Relaxed structures from a DFT study of interstitial O in amorphous Ga-Zn oxide (Ga:Zn = 5:1)

They can include metastable forms and reference structures, such as a clean host or a free molecule. Learned potentials proposed many of the starting structures, and made any amorphous part.

A periodic cell (Ga60O103Zn12), relaxed in r2SCAN:
175
Lattice="12.7802 0 0 0 12.7802 0 0 0 12.7802" pbc="T T T"
O 9.955 12.499 0.085
O 0.707 2.733 0.18
O 0.447 9.888 0.222
Ga 0.689 8.045 0.326
Ga 9.276 10.728 0.251
Ga 5.083 8.518 0.406
O 3.03 1.454 0.585
Zn 8.283 7.327 0.581
O 5.818 12.772 0.575
O 10.77 4.317 0.677
Ga 1.266 11.398 0.658
O 6.928 4.139 0.803
Ga 11.781 2.747 0.855
O 2.612 4.863 0.891
Ga 4.021 12.739 0.877
O 9.424 9.052 0.982
O 8.489 1.595 1.151
O 12.283 6.653 1.202
O 4.592 6.98 1.207
Ga 5.766 5.519 1.308
O 2.093 7.799 1.425
Zn 2.254 3.079 1.518
O 8.227 11.659 1.78
O 11.284 1.314 1.921
Ga 9.677 0.254 2
Ga 7.644 2.993 2.006
O 12.19 7.946 1.968
O 5.279 9.489 2
Ga 3.133 6.199 2.059
Ga 6.749 0.101 2.158
O 7.124 6.58 2.182
O 1.162 12.329 2.224
Ga 11.318 5.362 2.283
O 9.745 6.51 2.278
Ga 10.342 8.266 2.309
O 12.342 3.778 2.492
O 10.871 11.577 2.553
O 3.945 12.207 2.625
O 6.329 1.876 2.728
O 4.587 5.045 2.734
Ga 12.297 12.753 2.874
O 8.766 4.003 3.071
Ga 1.571 8.313 3.128
Ga 4.159 10.437 3.101
Zn 6.191 8.089 3.187
O 2.147 2.39 3.4
Ga 8.314 5.811 3.449
O 2.482 9.861 3.515
Zn 7.888 10.671 3.533
Zn 2.487 0.361 3.566
O 2.207 6.598 3.641
O 9.116 0.974 3.696
O 6.627 12.112 3.838
Ga 0.231 2.876 3.928
Zn 9.855 2.689 3.968
O 7.785 8.862 3.964
O 10.467 8.94 4.014
O 11.611 5.979 4.12
O 12.55 1.156 4.268
Ga 10.768 10.79 4.254
O 0.348 8.781 4.375
Ga 5.673 1.94 4.46
Ga 5.079 5.315 4.507
O 5.011 7.249 4.527
O 12.367 11.471 4.724
O 4.663 3.423 4.759
O 6.899 5.15 4.796
O 4.89 10.198 4.814
O 4.528 0.596 5.021
Ga 2.825 3.293 5.003
Ga 11.891 7.63 5.002
O 9.204 11.241 5.041
O 11.182 3.374 5.1
O 1.066 4.08 5.077
O 8.951 6.627 5.085
Zn 1.283 10.427 5.087
Ga 8.531 0.31 5.352
Ga 8.977 8.502 5.385
O 1.874 12.449 5.371
O 7.189 1.939 5.523
Ga 2.072 6.405 5.456
Ga 5.584 11.845 5.468
Ga 12.214 4.947 5.634
Ga 4.473 8.561 5.705
Ga 0.037 0.172 5.884
O 3.414 5.19 5.939
O 0.359 6.525 6.096
O 2.682 8.046 6.114
Ga 7.915 5.69 6.275
O 10.759 8.216 6.368
O 7.198 12.193 6.423
Ga 3.216 0.347 6.504
O 9.857 1.034 6.485
O 2.78 2.181 6.456
O 12.726 1.83 6.838
Ga 11.007 2.638 6.846
O 8.071 9.177 6.907
Ga 7.125 2.933 7.033
O 1.051 10.133 7.093
O 4.485 11.894 7.084
O 8.512 4.193 7.153
O 11.833 12.173 7.344
O 11.65 4.427 7.373
O 5.005 8.757 7.363
Ga 7.945 10.929 7.494
O 5.671 4.027 7.587
O 7.148 6.679 7.637
Ga 3.865 4.581 7.672
Ga 1.8 8.57 7.656
Ga 1.428 2.183 7.865
O 2.067 0.41 8.079
Ga 11.272 8.041 8.116
Ga 6.626 8.513 8.083
Ga 10.367 0.256 8.209
Ga 12.538 10.778 8.245
O 2.377 3.784 8.392
O 0.294 7.748 8.47
O 7.658 2.138 8.586
O 10.393 2.216 8.594
Ga 6.24 5.504 8.742
O 6.603 10.487 8.736
O 9.218 11.601 8.656
Ga 5.084 11.542 8.79
O 4.454 5.875 8.894
O 11.16 9.686 8.941
Ga 11.589 5.223 9.027
O 10.445 6.656 8.979
Zn 8.871 3.62 9.182
O 2.63 8.173 9.24
O 0.447 2.544 9.638
Ga 2.073 12.205 9.605
O 5.279 0.378 9.691
O 3.491 11.003 9.662
O 5.92 7.961 9.832
O 8.461 8.731 9.814
O 0.66 11.06 9.837
Ga 6.734 1.441 9.942
O 0.434 5.404 9.905
O 11.269 0.317 9.957
O 7.469 5.064 10.008
Ga 9.587 10.271 10.011
Ga 11.462 2.238 10.136
Ga 1.561 3.975 10.058
Zn 8.829 6.841 10.118
Ga 1.251 7.103 10.059
Ga 4.122 7.442 10.081
O 10.651 4.168 10.254
O 2.503 0.771 10.771
Zn 4.066 1.884 10.751
O 5.778 2.713 10.896
Ga 6.931 9.218 10.935
O 2.79 6.322 10.964
O 7.928 0.632 11.073
Zn 12.575 9.781 11.069
O 2.891 3.48 11.183
O 0.241 7.906 11.354
Ga 3.855 10.416 11.361
O 5.664 10.601 11.357
O 10.835 10.598 11.429
O 8.238 10.616 11.502
O 8.527 3.322 11.579
Ga 6.736 4.118 11.63
Ga 11.382 12.437 11.658
O 3.881 8.64 11.754
Zn 6.815 12.037 11.829
O 10.924 1.966 11.945
Ga 9.838 4.641 11.937
O 9.115 6.297 11.94
Ga 3.477 5.01 12.04
O 5.295 5.265 12.133
Ga 1.529 1.314 12.207
Ga 9.053 1.576 12.162
O 0.328 12.635 12.345
O 6.786 8.265 12.536
O 3.045 11.378 12.761

A periodic cell (Ga60O103Zn12), relaxed in HSE06:
175
Lattice="12.7802 0 0 0 12.7802 0 0 0 12.7802" pbc="T T T"
O 9.963 12.491 0.09
O 0.701 2.722 0.184
O 0.466 9.895 0.211
Ga 0.682 8.057 0.335
Ga 9.274 10.733 0.259
Ga 5.076 8.511 0.411
O 3.023 1.442 0.587
Zn 8.276 7.342 0.567
Ga 1.271 11.407 0.646
O 5.814 12.763 0.597
O 10.764 4.308 0.677
O 6.915 4.131 0.807
Ga 11.777 2.746 0.855
O 2.624 4.857 0.888
Ga 4.019 12.737 0.889
O 9.415 9.062 0.995
O 8.505 1.605 1.153
O 12.282 6.628 1.217
O 4.579 6.968 1.187
Ga 5.761 5.517 1.306
O 2.075 7.789 1.436
Zn 2.252 3.074 1.511
O 8.232 11.674 1.783
O 11.29 1.303 1.908
O 12.156 7.929 1.893
Ga 9.678 0.261 2.004
Ga 7.639 2.991 2.002
O 5.258 9.472 2.009
Ga 3.131 6.193 2.053
Ga 6.75 0.097 2.172
O 7.12 6.581 2.175
O 1.149 12.312 2.219
Ga 11.312 5.354 2.285
O 9.742 6.503 2.289
Ga 10.332 8.255 2.308
O 12.32 3.765 2.499
O 10.87 11.585 2.564
O 3.923 12.194 2.627
O 6.344 1.867 2.742
O 4.59 5.057 2.732
Ga 12.292 12.756 2.864
O 8.742 4.005 3.078
Ga 1.602 8.307 3.143
Ga 4.167 10.438 3.118
Zn 6.196 8.09 3.198
O 2.137 2.388 3.399
Ga 8.303 5.812 3.447
O 2.5 9.846 3.544
Zn 7.902 10.679 3.542
Zn 2.464 0.354 3.563
O 2.229 6.594 3.646
O 9.113 0.977 3.704
O 6.603 12.084 3.826
Ga 0.223 2.868 3.927
Zn 9.82 2.708 3.999
O 7.791 8.867 3.968
O 10.469 8.936 4.006
O 11.602 5.968 4.126
Ga 10.778 10.781 4.249
O 12.555 1.145 4.263
O 0.342 8.761 4.347
Ga 5.675 1.948 4.469
Ga 5.073 5.318 4.502
O 5.009 7.249 4.534
O 4.65 3.426 4.738
O 12.366 11.462 4.735
O 6.887 5.162 4.797
O 4.892 10.197 4.828
O 4.54 0.599 5.025
Ga 2.819 3.283 4.998
Ga 11.894 7.617 4.995
O 9.22 11.243 5.034
O 11.181 3.363 5.111
O 1.062 4.07 5.07
O 8.933 6.627 5.084
Zn 1.27 10.412 5.089
Ga 8.553 0.304 5.36
Ga 8.978 8.496 5.384
O 1.874 12.448 5.376
O 7.181 1.942 5.539
Ga 2.077 6.398 5.457
Ga 5.589 11.849 5.47
Ga 12.216 4.938 5.633
Ga 4.465 8.56 5.705
Ga 0.043 0.166 5.88
O 3.41 5.183 5.944
O 0.364 6.515 6.082
O 2.679 8.036 6.121
Ga 7.898 5.696 6.275
O 2.782 2.177 6.448
O 10.764 8.202 6.359
O 7.215 12.181 6.405
Ga 3.22 0.346 6.498
O 9.864 1.031 6.495
O 12.738 1.824 6.832
Ga 11.029 2.631 6.854
O 8.075 9.175 6.906
Ga 7.12 2.937 7.045
O 1.04 10.113 7.092
O 4.497 11.91 7.085
O 8.492 4.205 7.155
O 11.657 4.426 7.374
O 5.002 8.741 7.357
O 11.847 12.18 7.352
Ga 7.949 10.925 7.492
O 5.666 4.03 7.593
O 7.141 6.682 7.639
Ga 3.866 4.588 7.675
Ga 1.796 8.559 7.659
Ga 1.437 2.178 7.859
O 2.08 0.415 8.079
Ga 11.281 8.039 8.106
Ga 6.618 8.517 8.076
Ga 10.375 0.253 8.212
Ga 12.54 10.776 8.241
O 2.392 3.768 8.393
O 0.297 7.733 8.469
O 7.653 2.152 8.598
O 10.4 2.214 8.591
Ga 6.241 5.504 8.743
O 6.597 10.493 8.713
O 9.224 11.595 8.651
Ga 5.087 11.558 8.793
O 4.459 5.88 8.893
O 11.163 9.682 8.926
Ga 11.599 5.222 9.027
O 10.46 6.656 8.974
Zn 8.868 3.633 9.178
O 2.625 8.173 9.241
O 0.439 2.551 9.625
Ga 2.074 12.213 9.604
O 5.282 0.399 9.673
O 3.497 11.024 9.668
O 5.917 7.978 9.829
O 8.464 8.745 9.828
O 0.666 11.064 9.825
O 0.446 5.402 9.899
O 11.262 0.322 9.962
Ga 6.736 1.449 9.951
Ga 1.56 3.967 10.047
O 7.46 5.063 10.012
Ga 9.592 10.274 10.011
Ga 11.46 2.239 10.133
Zn 8.856 6.859 10.123
Ga 1.256 7.101 10.069
Ga 4.124 7.455 10.072
O 10.651 4.173 10.251
Zn 4.061 1.897 10.732
O 2.49 0.785 10.764
O 5.779 2.712 10.905
Ga 6.927 9.231 10.933
O 2.803 6.338 10.966
O 7.923 0.647 11.089
Zn 12.584 9.785 11.068
O 2.888 3.495 11.176
O 5.674 10.627 11.322
O 0.252 7.907 11.362
Ga 3.87 10.432 11.36
O 10.841 10.602 11.415
O 8.244 10.621 11.514
O 8.527 3.334 11.59
Ga 6.732 4.117 11.631
Ga 11.377 12.438 11.658
O 3.896 8.663 11.752
O 10.917 1.969 11.939
Ga 9.841 4.644 11.937
O 9.125 6.301 11.94
Zn 6.828 12.042 11.853
Ga 3.478 5.019 12.036
O 5.295 5.255 12.139
Ga 1.529 1.31 12.21
Ga 9.054 1.59 12.165
O 0.327 12.636 12.337
O 6.776 8.285 12.533
O 3.049 11.391 12.753

A periodic cell (Ga60O103Zn12, charge -1, net moment 1 μB), relaxed in r2SCAN:
175
Lattice="12.7802 0 0 0 12.7802 0 0 0 12.7802" pbc="T T T"
O 9.976 12.541 0.048
O 0.752 2.611 0.222
Ga 9.269 10.742 0.222
O 0.211 9.84 0.342
Ga 5.069 8.505 0.417
Ga 0.429 8.009 0.46
O 3.112 1.411 0.566
O 10.924 4.495 0.564
Zn 8.249 7.339 0.57
O 5.839 12.704 0.595
Ga 11.818 2.86 0.812
O 6.902 4.188 0.784
O 2.584 4.806 0.886
O 9.448 9.05 0.909
Ga 1.369 11.132 0.854
Ga 4.044 12.655 0.899
O 8.406 1.561 1.138
O 4.479 6.955 1.135
Ga 5.729 5.559 1.29
O 1.924 7.647 1.436
Zn 2.305 3.01 1.502
O 11.937 7.254 1.557
O 8.287 11.648 1.752
O 11.249 1.441 1.882
Ga 9.706 0.267 1.971
Ga 7.61 3.033 1.97
O 5.305 9.436 2.012
O 2.387 9.915 2.025
Ga 6.864 0.196 2.1
Ga 3.09 6.134 2.062
Ga 11.334 5.514 2.214
O 9.627 6.487 2.242
O 7.049 6.617 2.179
Ga 10.413 8.188 2.159
O 1.209 12.409 2.206
O 12.355 3.884 2.461
O 10.967 11.666 2.516
O 3.908 12.123 2.65
Ga 12.334 0.123 2.731
O 6.283 1.937 2.671
O 4.574 5.048 2.721
O 8.743 4.013 3.029
Ga 4.172 10.364 3.14
Ga 1.842 8.424 3.183
Zn 6.219 8.129 3.282
O 2.149 2.418 3.411
Ga 8.274 5.83 3.431
Zn 7.854 10.697 3.526
Zn 2.505 0.379 3.597
O 9.178 1.001 3.657
O 2.295 6.627 3.678
O 10.578 8.926 3.841
O 6.811 12.322 3.846
Zn 9.878 2.73 3.886
Ga 0.224 2.938 3.905
O 7.891 8.871 3.887
O 11.55 6.026 4.073
O 12.576 1.179 4.216
O 0.395 8.841 4.175
Ga 10.827 10.783 4.16
Ga 5.69 1.953 4.423
O 2.952 9.493 4.361
Ga 5.061 5.343 4.496
O 5.028 7.263 4.583
O 4.68 3.43 4.736
O 5.287 10.236 4.689
O 6.888 5.155 4.763
O 12.373 11.415 4.824
Ga 11.912 7.715 4.861
O 4.53 0.603 4.963
Ga 2.841 3.318 5.01
O 9.256 11.211 4.964
O 11.187 3.386 5.057
O 1.05 4.165 5.055
O 8.925 6.652 5.086
Zn 1.256 10.383 5.22
Ga 8.549 0.292 5.276
Ga 8.997 8.534 5.354
Ga 5.657 11.893 5.427
O 1.878 12.427 5.378
O 7.187 1.966 5.509
Ga 1.993 6.297 5.459
Ga 12.126 5.002 5.589
Ga 4.275 8.662 5.589
Ga 0.022 0.167 5.849
O 3.378 5.106 5.923
O 0.262 6.589 6.025
Ga 7.855 5.739 6.256
O 2.685 7.758 6.341
O 10.781 8.318 6.267
O 9.889 1.008 6.435
O 2.771 2.177 6.439
O 7.259 12.211 6.414
Ga 3.226 0.354 6.487
O 12.739 1.841 6.769
Ga 11.017 2.619 6.805
O 8.036 9.171 6.873
Ga 7.084 2.964 7.014
O 4.534 11.955 7.045
O 8.456 4.245 7.142
O 4.88 8.975 7.235
O 0.999 10.012 7.152
O 11.63 4.431 7.335
O 11.888 12.211 7.408
Ga 7.949 10.916 7.482
O 5.63 4.045 7.601
O 7.009 6.722 7.574
Ga 3.824 4.589 7.68
Ga 1.734 8.436 7.722
Ga 1.412 2.17 7.849
Ga 11.24 8.038 8.034
Ga 6.459 8.56 7.956
O 2.069 0.405 8.072
Ga 10.368 0.253 8.195
Ga 12.519 10.761 8.273
O 2.328 3.788 8.378
O 0.217 7.613 8.506
O 7.629 2.183 8.578
O 10.393 2.194 8.554
O 9.226 11.593 8.641
Ga 6.182 5.548 8.742
O 6.59 10.487 8.704
Ga 5.072 11.553 8.76
O 4.388 5.903 8.892
O 10.379 6.648 8.87
O 11.136 9.658 8.911
Ga 11.579 5.25 8.984
Zn 8.856 3.67 9.115
O 2.522 8.213 9.358
O 0.395 2.544 9.581
O 3.474 11.017 9.621
Ga 2.049 12.21 9.613
O 5.269 0.375 9.698
O 5.84 8.007 9.749
O 8.458 8.735 9.83
Ga 6.706 1.469 9.931
O 0.631 11.056 9.875
O 11.224 0.336 10.009
O 7.43 5.084 9.983
O 0.381 5.358 9.969
Ga 9.576 10.259 10
Ga 11.427 2.245 10.126
Ga 1.528 3.93 10.062
Zn 8.826 6.856 10.092
Ga 4.056 7.465 10.11
O 10.576 4.196 10.174
Ga 1.186 7.067 10.157
O 2.419 0.804 10.763
Zn 4.026 1.87 10.838
O 5.753 2.708 10.927
Ga 6.902 9.218 10.882
O 2.753 6.327 11.001
O 7.916 0.663 11.054
Zn 12.584 9.759 11.132
O 2.895 3.5 11.158
Ga 3.853 10.428 11.32
O 5.659 10.617 11.292
O 0.156 7.862 11.433
O 10.818 10.576 11.41
O 8.222 10.639 11.483
O 8.51 3.348 11.626
Ga 6.719 4.136 11.615
Ga 11.436 12.366 11.662
O 3.876 8.664 11.758
Zn 6.807 12.048 11.789
O 10.902 2.1 11.947
Ga 9.833 4.663 11.894
O 9.087 6.311 11.911
Ga 3.463 5.012 12.042
Ga 9.062 1.578 12.147
O 5.277 5.287 12.098
Ga 1.526 1.11 12.326
O 6.75 8.249 12.482
O 0.327 12.474 12.451
O 3.017 11.443 12.646

A periodic cell (Ga60O103Zn12, charge -1, net moment 1 μB), relaxed in HSE06:
175
Lattice="12.7802 0 0 0 12.7802 0 0 0 12.7802" pbc="T T T"
O 9.985 12.533 0.054
O 0.746 2.606 0.221
Ga 9.272 10.745 0.23
O 0.225 9.832 0.318
Ga 5.068 8.497 0.419
Ga 0.449 8.003 0.465
O 3.1 1.394 0.577
O 10.933 4.498 0.558
Zn 8.254 7.355 0.558
O 5.829 12.691 0.624
Ga 11.817 2.863 0.81
O 6.885 4.178 0.786
Ga 1.335 11.165 0.816
O 2.601 4.798 0.879
O 9.457 9.059 0.923
Ga 4.034 12.645 0.916
O 8.412 1.565 1.14
O 4.48 6.947 1.121
Ga 5.726 5.556 1.289
Zn 2.307 3.006 1.498
O 1.927 7.644 1.453
O 11.939 7.255 1.55
O 8.29 11.658 1.753
O 11.248 1.44 1.87
Ga 9.704 0.274 1.974
Ga 7.602 3.029 1.966
Ga 3.08 6.138 2.046
O 5.277 9.423 2.021
O 2.318 9.949 2.035
Ga 6.86 0.191 2.118
Ga 11.341 5.517 2.211
O 9.636 6.485 2.248
O 7.054 6.615 2.168
Ga 10.422 8.181 2.16
O 1.187 12.415 2.189
O 12.342 3.879 2.462
O 10.965 11.678 2.529
Ga 12.324 0.135 2.725
O 6.295 1.93 2.688
O 4.572 5.061 2.713
O 3.887 12.112 2.66
O 8.722 4.015 3.029
Ga 1.843 8.396 3.191
Ga 4.2 10.376 3.17
Zn 6.224 8.123 3.282
O 2.139 2.419 3.41
Ga 8.272 5.831 3.424
Zn 7.878 10.701 3.532
Zn 2.478 0.375 3.589
O 9.173 1.003 3.663
O 2.303 6.606 3.683
O 10.59 8.925 3.836
O 6.806 12.303 3.847
Zn 9.838 2.746 3.918
Ga 0.218 2.932 3.899
O 7.889 8.876 3.902
O 11.551 6.018 4.075
O 12.578 1.173 4.215
O 0.406 8.816 4.192
Ga 10.841 10.775 4.159
O 2.962 9.479 4.331
Ga 5.686 1.967 4.434
Ga 5.056 5.346 4.481
O 5.028 7.261 4.585
O 4.662 3.44 4.719
O 5.278 10.246 4.717
O 6.878 5.166 4.756
O 12.377 11.404 4.835
Ga 11.911 7.7 4.865
O 4.545 0.609 4.974
Ga 2.829 3.315 5.009
O 9.274 11.212 4.959
O 11.181 3.377 5.065
O 1.039 4.146 5.052
O 8.909 6.649 5.083
Zn 1.256 10.367 5.224
Ga 8.572 0.278 5.281
Ga 8.991 8.524 5.362
Ga 5.667 11.905 5.437
O 1.881 12.422 5.379
O 7.175 1.972 5.524
Ga 1.996 6.301 5.464
Ga 12.131 4.989 5.587
Ga 4.272 8.655 5.585
Ga 0.03 0.158 5.846
O 3.362 5.1 5.935
O 0.263 6.571 6.023
Ga 7.836 5.74 6.25
O 2.675 7.768 6.335
O 10.777 8.3 6.265
O 9.894 1.005 6.443
O 2.768 2.17 6.43
O 7.278 12.204 6.407
Ga 3.231 0.352 6.48
O 12.747 1.828 6.769
Ga 11.035 2.611 6.81
O 8.037 9.17 6.879
Ga 7.081 2.963 7.027
O 8.435 4.255 7.143
O 4.545 11.971 7.052
O 4.876 8.954 7.229
O 1.004 10.01 7.159
O 11.629 4.426 7.333
O 11.893 12.21 7.41
Ga 7.95 10.913 7.487
O 5.626 4.042 7.604
O 7.003 6.721 7.572
Ga 3.826 4.593 7.682
Ga 1.741 8.439 7.726
Ga 1.42 2.161 7.843
Ga 11.253 8.036 8.029
Ga 6.452 8.56 7.953
O 2.079 0.406 8.072
Ga 10.376 0.249 8.194
Ga 12.522 10.759 8.271
O 2.348 3.764 8.382
O 0.227 7.619 8.505
O 7.629 2.192 8.589
O 10.4 2.189 8.55
O 9.23 11.589 8.64
Ga 6.188 5.54 8.737
O 6.58 10.493 8.686
Ga 5.073 11.569 8.766
O 4.399 5.901 8.891
O 10.4 6.65 8.871
O 11.139 9.656 8.899
Ga 11.586 5.244 8.98
Zn 8.852 3.685 9.11
O 2.529 8.204 9.355
O 0.391 2.545 9.574
O 3.479 11.032 9.63
Ga 2.048 12.211 9.61
O 5.272 0.399 9.682
O 5.841 8.02 9.748
O 8.459 8.75 9.843
Ga 6.713 1.475 9.941
O 0.396 5.355 9.946
O 0.636 11.053 9.867
O 11.221 0.338 10.01
O 7.425 5.08 9.983
Ga 9.578 10.265 10
Ga 11.426 2.242 10.121
Ga 1.53 3.922 10.05
Zn 8.852 6.875 10.094
Ga 4.064 7.468 10.105
O 10.577 4.199 10.17
Ga 1.197 7.061 10.157
O 2.418 0.801 10.762
Zn 4.027 1.876 10.8
O 5.758 2.71 10.928
Ga 6.899 9.231 10.882
O 2.769 6.33 10.997
O 7.91 0.675 11.075
Zn 12.58 9.742 11.123
O 2.892 3.502 11.151
Ga 3.865 10.439 11.322
O 5.667 10.64 11.267
O 0.178 7.849 11.438
O 10.822 10.577 11.397
O 8.227 10.644 11.497
O 8.512 3.362 11.642
Ga 6.717 4.136 11.616
Ga 11.428 12.364 11.655
O 3.896 8.678 11.753
Zn 6.817 12.05 11.823
O 10.894 2.105 11.939
Ga 9.839 4.668 11.892
O 9.097 6.315 11.908
Ga 3.468 5.01 12.035
O 5.279 5.279 12.099
Ga 9.061 1.593 12.153
Ga 1.531 1.118 12.321
O 0.327 12.483 12.428
O 6.749 8.274 12.485
O 3.018 11.434 12.654

A periodic cell (Ga60O103Zn12, charge -2), relaxed in r2SCAN:
175
Lattice="12.7802 0 0 0 12.7802 0 0 0 12.7802" pbc="T T T"
O 9.946 12.548 0.037
Ga 9.226 10.755 0.222
O 0.769 2.542 0.253
O 3.195 1.427 0.438
Ga 5.054 8.519 0.447
O 0.279 9.813 0.403
O 10.931 4.5 0.542
Ga 0.415 7.96 0.466
Zn 8.224 7.325 0.576
O 5.876 12.719 0.561
Ga 11.83 2.868 0.793
O 6.867 4.202 0.788
O 2.642 4.729 0.888
O 9.398 9.062 0.909
Ga 4.086 12.66 0.891
Ga 1.513 10.996 1.002
O 8.406 1.574 1.141
O 4.434 6.959 1.133
Ga 5.7 5.582 1.297
Zn 2.341 2.949 1.484
O 11.839 7.253 1.496
O 1.781 7.414 1.48
O 11.252 1.438 1.837
O 8.293 11.653 1.767
Ga 9.711 0.274 1.972
Ga 7.589 3.04 1.959
O 5.335 9.456 2.025
Ga 6.859 0.193 2.096
Ga 3.043 6.099 2.057
O 2.528 9.902 2.094
O 1.266 12.477 2.13
Ga 11.314 5.525 2.197
O 7.019 6.63 2.192
Ga 10.366 8.194 2.153
O 9.589 6.483 2.252
O 12.335 3.879 2.448
O 10.997 11.68 2.503
Ga 12.37 0.141 2.636
O 6.271 1.937 2.662
O 4.572 5.058 2.735
O 4.004 12.203 2.653
O 8.716 4.02 3.023
Ga 1.903 8.437 3.105
Ga 4.101 10.378 3.116
Zn 6.207 8.168 3.306
O 2.163 2.403 3.392
Ga 8.24 5.835 3.44
Zn 7.839 10.699 3.538
Zn 2.539 0.369 3.591
O 9.205 1.013 3.654
O 2.429 6.678 3.731
O 10.59 8.934 3.826
Zn 9.851 2.757 3.894
Ga 0.22 2.913 3.876
O 7.912 8.873 3.883
O 6.861 12.367 3.868
O 11.554 6.023 4.054
O 0.428 8.813 4.108
Ga 10.85 10.792 4.143
O 12.578 1.148 4.172
Ga 5.691 1.958 4.419
Ga 5.051 5.362 4.504
O 2.964 9.475 4.472
O 5.304 10.265 4.64
O 4.679 3.432 4.734
O 5.095 7.275 4.659
O 6.881 5.143 4.775
Ga 11.942 7.717 4.819
O 12.398 11.367 4.847
O 9.275 11.216 4.947
O 4.546 0.611 4.985
Ga 2.838 3.321 4.997
O 11.186 3.384 5.046
O 1.042 4.131 5.024
O 8.912 6.655 5.09
Zn 1.283 10.336 5.206
Ga 8.543 0.283 5.253
Ga 9.02 8.537 5.348
Ga 5.662 11.891 5.423
O 1.895 12.434 5.366
O 7.189 1.98 5.508
Ga 2.036 6.356 5.475
Ga 12.155 4.998 5.565
Ga 4.283 8.684 5.609
Ga 0.036 0.147 5.819
O 3.37 5.098 5.916
O 0.287 6.59 5.994
O 10.806 8.301 6.239
Ga 7.837 5.755 6.263
O 9.884 1.002 6.423
O 2.774 2.185 6.435
O 7.266 12.203 6.416
Ga 3.233 0.361 6.485
O 2.756 7.712 6.465
O 12.743 1.829 6.736
Ga 11.024 2.612 6.786
O 8.061 9.167 6.875
Ga 7.062 2.986 7.006
O 8.442 4.259 7.142
O 4.551 11.979 7.062
O 4.92 9.07 7.23
O 0.988 9.994 7.15
O 11.649 4.431 7.316
O 11.897 12.215 7.402
Ga 7.959 10.911 7.484
O 5.613 4.069 7.603
O 6.994 6.733 7.586
Ga 3.804 4.604 7.679
Ga 1.406 2.171 7.83
Ga 1.733 8.441 7.754
Ga 11.244 8.033 8.013
Ga 6.467 8.569 7.967
O 2.069 0.409 8.063
Ga 10.367 0.248 8.176
Ga 12.512 10.756 8.269
O 2.29 3.814 8.351
O 10.383 2.201 8.53
O 0.212 7.586 8.499
O 7.585 2.208 8.58
O 9.231 11.59 8.641
O 6.617 10.473 8.728
Ga 6.155 5.57 8.759
O 10.371 6.644 8.846
Ga 5.085 11.525 8.76
O 4.36 5.913 8.904
O 11.116 9.655 8.873
Ga 11.576 5.249 8.966
Zn 8.841 3.676 9.098
O 2.497 8.244 9.403
O 0.375 2.552 9.552
O 3.478 11.012 9.625
Ga 2.057 12.215 9.606
O 5.337 0.273 9.794
O 5.821 8.001 9.753
O 8.455 8.72 9.838
Ga 6.675 1.486 9.939
O 0.639 11.052 9.861
O 11.2 0.339 9.992
Ga 1.511 3.932 10.043
O 7.41 5.08 9.983
O 0.355 5.358 9.99
Ga 9.584 10.245 9.998
Ga 11.412 2.242 10.106
Zn 8.834 6.848 10.088
Ga 4.032 7.477 10.141
O 10.551 4.202 10.152
Ga 1.155 7.078 10.176
O 2.389 0.807 10.761
Ga 6.9 9.2 10.897
O 7.93 0.689 11.029
O 5.725 2.695 10.972
O 2.723 6.34 11.016
Zn 3.983 1.88 11.091
O 2.882 3.534 11.133
Zn 12.646 9.832 11.217
Ga 3.848 10.424 11.328
O 5.655 10.576 11.336
O 0.125 7.897 11.431
O 10.825 10.569 11.405
O 8.215 10.643 11.463
O 8.494 3.36 11.642
Ga 6.701 4.144 11.621
Zn 6.775 12.07 11.693
Ga 11.406 12.372 11.65
O 3.857 8.664 11.779
O 10.895 2.116 11.928
Ga 9.826 4.663 11.883
O 9.078 6.311 11.91
Ga 3.455 5.026 12.038
Ga 9.054 1.586 12.148
O 5.269 5.312 12.079
Ga 1.494 1.012 12.347
O 0.273 12.431 12.437
O 6.728 8.22 12.485
O 3.03 11.456 12.653
